Relaxed structures from a DFT study of Cl2 adsorbed on α-cristobalite SiO2(101) with 2.4 OSiMe3 and 2.4 OH per nm²

They can include metastable forms and reference structures, such as a clean host or a free molecule. Learned potentials proposed many of the starting structures, and made any amorphous part.

A slab (C12Cl2H48O64Si36), relaxed in r2SCAN+rVV10 with the first 40 atoms held:
162
Lattice="12.8567 0 0 -2.0524 12.6918 0 0 0 29" pbc="T T F"
H 7.08 2.814 5
H 3.353 5.987 5
H -0.375 9.16 5
H 8.755 12.333 5
H 1.73 0.184 5.474
H 10.859 3.357 5.474
H 7.132 6.53 5.474
H 3.405 9.703 5.474
O 5.86 1.102 6.332
O 2.133 4.275 6.332
O 11.262 7.448 6.332
O 7.535 10.621 6.332
Si 6.589 2.542 6.355
Si 2.862 5.715 6.355
Si -0.866 8.888 6.355
Si 8.264 12.061 6.355
Si 2.254 0.294 6.843
O 9.267 0.518 6.773
Si 11.383 3.467 6.843
O 5.539 3.691 6.773
Si 7.656 6.64 6.843
O 1.812 6.864 6.773
Si 3.929 9.813 6.843
O 10.941 10.037 6.773
O 0 2.816 6.898
O 9.129 5.989 6.898
O 5.402 9.162 6.898
O 1.675 12.335 6.898
Si 5.232 0.017 7.345
O 2.383 1.84 7.29
Si 1.505 3.19 7.345
O 11.512 5.013 7.29
Si 10.634 6.363 7.345
O 7.785 8.186 7.29
Si 6.907 9.536 7.345
O 4.058 11.358 7.29
O 7.806 2.577 7.414
O 4.078 5.75 7.414
O 0.351 8.923 7.414
O 9.48 12.096 7.414
Si 9.104 1.722 7.837
Si 5.377 4.892 7.844
Si 1.648 8.068 7.837
O 10.411 2.672 7.866
O 6.682 5.845 7.866
O 2.956 9.015 7.866
Si 10.779 11.235 7.855
O -0.774 12.191 7.865
O 5.261 0.622 8.844
O 1.522 3.807 8.847
O 10.679 7.002 8.829
O 6.938 10.158 8.842
O 8.89 1.128 9.316
O 5.182 4.296 9.33
O 1.427 7.468 9.315
O 10.598 10.637 9.346
O 9.617 5.071 10.223
O 5.86 8.24 10.246
Si 4.835 0.191 10.342
O 0.504 1.888 10.301
Si 10.254 6.555 10.319
Si 6.5 9.721 10.334
O 2.117 11.412 10.286
Si 1.127 3.376 10.354
O 11.104 0.593 10.666
O 7.383 3.769 10.716
O 3.638 6.905 10.652
Si 9.603 1.169 10.76
Si 5.877 4.336 10.788
Si 2.147 7.511 10.755
O -0.112 10.087 10.82
Si -1.618 10.669 10.834
O 3.742 1.235 10.909
O 9.144 7.571 10.9
O 5.396 10.738 10.931
O 0.021 4.377 10.981
O 6.124 0.253 11.31
Si 12.564 0.889 11.298
O 9.686 2.679 11.345
O 2.423 3.453 11.315
Si 8.875 4.073 11.262
O 11.539 6.599 11.292
Si 5.102 7.227 11.256
O 2.238 9.018 11.335
O 7.762 9.757 11.335
Si 1.394 10.401 11.33
O 5.936 5.848 11.37
O -1.546 12.184 11.402
O 8.735 0.244 11.744
Si 3.65 2.543 11.845
O 5.012 3.409 11.781
O 1.287 6.591 11.754
O 10.333 9.76 11.812
Si 5.32 12.072 11.849
Si -0.078 5.734 11.86
Si 8.992 8.86 11.873
O 12.482 1.495 12.802
O 8.893 4.69 12.761
O 5.028 7.83 12.761
O 1.451 10.984 12.837
H 12.055 2.349 12.923
H 8.461 5.536 12.909
H 4.656 8.709 12.882
H 0.738 11.551 13.162
O 3.396 2.103 13.375
O -0.286 5.399 13.422
O 8.709 8.339 13.36
H -0.057 8.503 13.369
O 5.138 11.682 13.396
H 7.686 2.132 13.682
H 11.124 8.129 13.767
H 5.979 1.729 13.909
H 3.937 5.104 14.057
C -0.716 8.126 14.155
H 9.857 0.271 14.374
C 6.967 1.677 14.368
H 2.263 6.908 14.447
H 6.376 9.88 14.375
H 0.942 3.698 14.478
H 6.956 6.046 14.542
H 5.301 4.113 14.584
Si -0.155 6.449 14.719
Si 3.224 2.865 14.818
C 4.271 4.392 14.816
Cl -0.932 11.951 14.761
Si 5.393 12.613 14.765
Si 8.121 8.182 14.901
H -0.676 8.843 14.975
H 8.609 5.71 15.089
H 5.678 8.431 15.092
C 6.528 9.113 15.134
H 0.959 2.072 15.172
C 1.435 3.053 15.207
C 7.759 6.382 15.207
C 7.203 12.606 15.215
H 6.949 2.285 15.276
C 1.612 6.625 15.278
H 0.851 10.612 15.54
H 7.581 11.627 15.506
H 2.014 5.725 15.738
H 3.286 11.827 15.736
H 4.261 4.896 15.783
H 10.609 5.666 15.787
H 9.728 9.844 15.773
H 1.665 7.427 16.021
C 0.069 11.184 16.032
H 9.427 0.599 16.051
C 11.66 5.722 16.076
C 9.397 8.849 16.085
H 6.524 9.602 16.11
C 4.322 11.847 16.076
H 1.293 3.474 16.205
H 7.386 6.262 16.229
H 10.274 8.208 16.157
Cl 3.994 1.62 16.291
H 11.992 4.708 16.307
H 4.632 10.821 16.281
H -0.578 10.537 16.619
H 0.494 11.975 16.641
H 11.728 6.313 16.993
H 4.357 12.412 17.01
H 8.961 8.937 17.084
